Relaxed surfaces of Cd3Mg2Se5 (Cmc21)

Miller indices refer to the conventional cell with roughly a = 21.4 Å, b = 7.4 Å, c = 7.0 Å. A slab's termination, or an adsorbate's site, needn't be the most stable one. Unless it was free, the lattice is the bulk crystal's, which may come from another functional.

A (100) slab (6 Cd, 4 Mg and 10 Se atoms), relaxed in r2SCAN:
20
Lattice="6.9827 0 0 0 7.422 0 0 0 22.9359" pbc="T T F"
Se 0.827 2.295 7.089
Se 4.318 5.127 7.089
Cd 3.244 2.882 7.699
Cd 6.735 4.54 7.699
Mg 0.104 1.222 9.286
Se 4.485 1.206 9.312
Se 0.994 6.216 9.312
Mg 3.595 6.2 9.286
Se 0.902 2.405 11.468
Cd 3.586 2.466 11.468
Cd 0.095 4.956 11.468
Se 4.393 5.017 11.468
Mg 0.104 1.222 13.65
Se 4.485 1.206 13.624
Se 0.994 6.216 13.624
Mg 3.595 6.2 13.65
Cd 3.244 2.882 15.237
Cd 6.735 4.54 15.237
Se 0.827 2.295 15.847
Se 4.318 5.127 15.847

A (110) slab (12 Cd, 8 Mg and 20 Se atoms), relaxed in r2SCAN with the first 16 atoms held:
40
Lattice="6.9827 0 0 0 11.3493 0 0 0 27.4433" pbc="T T F"
Se 4.41 2.406 11.325
Mg 0.004 2.409 11.38
Se 0.839 4.795 11.84
Cd 3.499 4.847 11.838
Se 4.41 9.713 12.724
Mg 0.004 9.745 12.769
Se 0.825 0.796 13.213
Cd 3.491 0.805 13.239
Se 4.331 5.624 14.234
Cd 0.008 5.666 14.204
Cd 3.499 8.111 14.635
Se 0.839 8.152 14.605
Cd 0 1.622 15.6
Se 4.317 1.631 15.626
Mg 3.495 4.031 16.071
Se 0.919 4.064 16.116
Se 4.214 3.072 7.069
Se 0.751 5.864 7.477
Cd 6.624 3.566 7.749
Cd 3.157 5.176 8.075
Se 4.199 10.474 8.437
Mg 3.551 1.521 9.001
Se 0.92 1.663 9.084
Cd 6.612 10.735 9.132
Cd 0.007 6.48 9.921
Se 4.31 6.566 9.988
Mg 3.503 9.011 10.386
Se 0.912 8.93 10.511
Se 4.341 8.97 16.991
Cd 0.037 8.818 17.069
Mg 3.501 0.008 17.504
Se 0.901 11.341 17.5
Cd 3.132 7.093 18.331
Se 4.411 4.818 18.352
Mg 0.059 4.933 18.448
Se 0.725 7.316 19.082
Mg 6.681 1.275 19.34
Cd 3.126 2.891 19.664
Se 4.321 0.634 19.829
Se 0.706 3.328 20.33

A (310) slab (12 Cd, 8 Mg and 20 Se atoms), relaxed in r2SCAN:
40
Lattice="6.9827 0 0 0 15.4589 0 0 0 24.2933" pbc="T T F"
Se 0.896 5.51 7.051
Mg 3.234 5.133 7.807
Se 4.3 2.881 7.857
Se 0.793 9.544 7.969
Cd 6.734 3.571 8.269
Mg 0.133 7.229 8.781
Cd 3.178 9.327 8.766
Se 4.491 7.071 8.91
Se 0.828 13.745 8.871
Cd 0.177 11.351 9.766
Cd 3.183 13.567 9.806
Se 4.442 11.272 9.971
Mg 3.577 2.38 10.242
Se 0.976 2.41 10.306
Cd 0.079 15.362 10.764
Se 4.399 0.058 11.023
Se 0.931 6.526 11.192
Cd 3.616 6.49 11.4
Se 4.505 4.069 12.009
Mg 0.118 4.185 11.95
Mg 3.609 10.698 12.343
Se 1.013 10.814 12.284
Cd 0.125 8.393 12.893
Se 4.423 8.357 13.101
Se 0.907 14.824 13.27
Cd 3.57 14.979 13.529
Se 4.467 12.472 13.988
Mg 0.085 12.502 14.051
Se 0.951 3.61 14.322
Cd 6.675 1.316 14.487
Cd 3.668 3.532 14.527
Se 4.319 1.138 15.422
Se 1 7.811 15.384
Cd 6.669 5.556 15.527
Mg 3.624 7.654 15.512
Cd 3.243 11.311 16.024
Se 4.284 5.338 16.324
Se 0.809 12.002 16.436
Mg 6.725 9.75 16.486
Se 4.388 9.373 17.242

A (010) slab (18 Cd, 12 Mg and 30 Se atoms), relaxed in r2SCAN:
60
Lattice="6.9827 0 0 0 21.4509 0 0 0 23.1604" pbc="T T F"
Se 4.256 4.208 7.028
Se 4.362 8.582 6.977
Se 4.362 12.869 6.977
Se 4.256 17.243 7.028
Se 4.245 0 7.116
Mg 6.671 8.597 7.84
Mg 6.671 12.854 7.84
Cd 6.624 0 7.945
Cd 6.626 4.282 7.894
Cd 6.626 17.169 7.894
Cd 3.637 6.43 8.282
Cd 3.635 10.725 8.304
Cd 3.637 15.021 8.282
Mg 3.594 2.129 8.36
Mg 3.594 19.321 8.36
Se 0.918 6.483 8.506
Se 0.899 10.725 8.514
Se 0.918 14.968 8.506
Se 0.982 2.15 8.628
Se 0.982 19.301 8.628
Se 4.516 2.149 10.819
Se 4.516 19.302 10.819
Se 4.427 6.487 10.882
Se 4.413 10.725 10.915
Se 4.427 14.964 10.882
Mg 0.113 2.135 11.075
Cd 0.111 6.439 11.07
Cd 0.103 10.725 11.089
Cd 0.111 15.012 11.07
Mg 0.113 19.316 11.075
Cd 3.594 0 12.071
Cd 3.602 4.286 12.09
Mg 3.605 8.591 12.085
Mg 3.605 12.86 12.085
Cd 3.602 17.165 12.09
Se 0.922 0 12.246
Se 0.936 4.239 12.278
Se 1.024 8.577 12.341
Se 1.024 12.874 12.341
Se 0.936 17.212 12.278
Se 4.473 8.576 14.533
Se 4.473 12.875 14.533
Se 4.39 0 14.647
Se 4.409 4.242 14.654
Se 4.409 17.209 14.654
Mg 0.102 8.596 14.8
Mg 0.102 12.855 14.8
Cd 0.144 0 14.856
Cd 0.146 4.296 14.878
Cd 0.146 17.155 14.878
Cd 3.132 10.725 15.216
Mg 3.18 2.128 15.32
Cd 3.135 6.444 15.266
Cd 3.135 15.007 15.266
Mg 3.18 19.323 15.32
Se 0.753 10.725 16.044
Se 0.765 6.517 16.132
Se 0.765 14.934 16.132
Se 0.871 2.144 16.183
Se 0.871 19.307 16.183
